Relaxed structures: Fm-3m Ac(111) on P63/mmc Ru(0001)

3 cells of Ac(111) on 7 of Ru(0001), with [1-21] along [5-4-10]; the film is strained by +3.1% and +3.1% in the plane and −1.2% along its normal. The learned potential PET-MAD placed the film on the substrate, for up to three pairs of terminations. DFT then relaxed up to 6 Å on each side of the interface, with the rest of the substrate held and the rest of the film rigid, and the same atoms of each slab alone.

The interface (Ac12Ru42), relaxed in r2SCAN+rVV10:
54
Lattice="-1.3496 7.0126 0 -5.3983 -4.6751 0 0 0 35.84" pbc="T T F"
Ru -5.397 -3.118 6.724
Ru -4.048 -0.78 6.724
Ru -1.349 -0.78 6.724
Ru -5.397 1.557 6.724
Ru -2.698 1.557 6.724
Ru -4.048 3.895 6.724
Ru -1.349 3.895 6.724
Ru -5.398 -1.558 8.776
Ru -2.699 -1.558 8.776
Ru -4.049 0.779 8.776
Ru -1.349 0.78 8.776
Ru -5.398 3.117 8.776
Ru -2.699 3.117 8.776
Ru -1.349 5.455 8.776
Ru -5.399 -3.118 10.927
Ru -4.049 -0.78 10.927
Ru -1.35 -0.78 10.927
Ru -5.399 1.557 10.927
Ru -2.7 1.557 10.927
Ru -4.049 3.895 10.927
Ru -1.35 3.895 10.927
Ru -5.406 -1.551 13.081
Ru -2.706 -1.554 13.077
Ru -4.057 0.772 13.078
Ru -1.362 0.774 13.074
Ru -5.411 3.113 13.08
Ru -2.697 3.106 13.081
Ru -1.368 5.445 13.079
Ru -5.437 -3.11 15.169
Ru -4.062 -0.784 15.198
Ru -1.362 -0.778 15.201
Ru -5.414 1.526 15.168
Ru -2.706 1.544 15.192
Ru -4.045 3.901 15.152
Ru -1.359 3.894 15.229
Ru -5.412 3.111 17.175
Ru -5.361 -1.592 17.304
Ru -2.707 -1.606 17.278
Ru -4.097 0.794 17.287
Ru -1.341 0.794 17.308
Ru -2.769 3.082 17.277
Ru -1.375 5.497 17.309
Ac -2.888 -0.169 19.819
Ac -1.528 3.71 19.799
Ac -5.627 2.952 19.872
Ac -3.424 2.106 23.144
Ac -4.789 -1.792 23.157
Ac -2.074 5.99 23.153
Ac -3.016 -0.239 26.322
Ac -5.715 2.878 26.322
Ac -1.667 3.657 26.322
Ac -5.278 0.557 29.381
Ac -1.229 1.336 29.381
Ac -3.929 4.453 29.381

The strained slab of Fm-3m Ac(111) alone (Ac12), relaxed in r2SCAN+rVV10:
12
Lattice="-1.3496 7.0126 0 -5.3983 -4.6751 0 0 0 22.4" pbc="T T F"
Ac -3.606 -0.856 6.446
Ac -6.304 2.261 6.446
Ac -2.255 3.039 6.446
Ac -5.371 -2.429 9.534
Ac -4.021 1.467 9.534
Ac -2.672 5.363 9.533
Ac -3.582 -0.874 12.771
Ac -6.281 2.243 12.771
Ac -2.232 3.022 12.771
Ac -5.844 -0.078 15.83
Ac -1.795 0.701 15.83
Ac -4.494 3.818 15.83
